Computed properties of SrLa2O2F4 (I4/mmm)

This crystal was built from SrLa2S2F4 (I4/mmm; itself a constructed crystal) by replacing S by O.

How was it computed?
Structure relaxed by HSE06 in our DFT code. Also run on that structure: G0W0@HSE06 (VASP). Relaxed separately: r2SCAN (our DFT code).

Computing times, on virtual CPUs of a shared AMD EPYC server
Method | k-points | One run
HSE06 (our DFT code) | 6×6×6 | 41 s on 4 CPUs
r2SCAN (our DFT code) | 6×6×6 | 36 s on 1 CPU
r2SCAN+D3(BJ) (our DFT code) | 6×6×6 | 15 s on 1 CPU
G0W0@HSE06 (VASP) | 3×3×3 | not given
evGW0@PBEsol (VASP) | 3×3×3 | not given
One run is the wall time to compute the 9-atom cell from scratch, at fixed geometry with those k-points, plus any analysis of its bands, orbitals and charges, which differs between methods.

A machine-learned potential finds that this structure, once disturbed, distorts and gains at least 143 meV per atom. The G0W0@HSE06 gap is rough, as its basis and k-mesh aren't fully converged.

Where are the atoms?
The crystal is tetragonal (I4/mmm). Its primitive cell in POSCAR format:
SrLa2O2F4
1.0
0 -3.7974 0
-3.7974 0 0
1.8987 -1.8987 -9.2779
F O Sr La
4 2 1 2
Direct
0.5822 0.9178 0.8357
0.4178 0.0822 0.1643
0.0822 0.4178 0.8357
0.9178 0.5822 0.1643
0.2059 0.7941 0.5882
0.7941 0.2059 0.4118
0 0 0
0.3273 0.6727 0.3454
0.6727 0.3273 0.6546

What does the calculation predict?
Property | HSE06 | G0W0@HSE06 | r2SCAN
Band gap (eV) | 4.46 | 5.32 | 3.39
Formation energy (eV/atom) | −3.891 | n/a | −4.069
Volume per atom (Å³) | 14.87 | n/a | 14.86
Harmonic-mean electron mass (m_e) | n/a | n/a | 0.758

In HSE06 the gap is indirect. The self-consistent evGW0@PBEsol in the program VASP gives a band gap of 5.55 eV.

What is known of its stability?
At 0 K, HSE06 finds it unstable, with imaginary vibration at the zone centre (down to 60i cm⁻¹), though r2SCAN finds no imaginary vibration at the zone centre.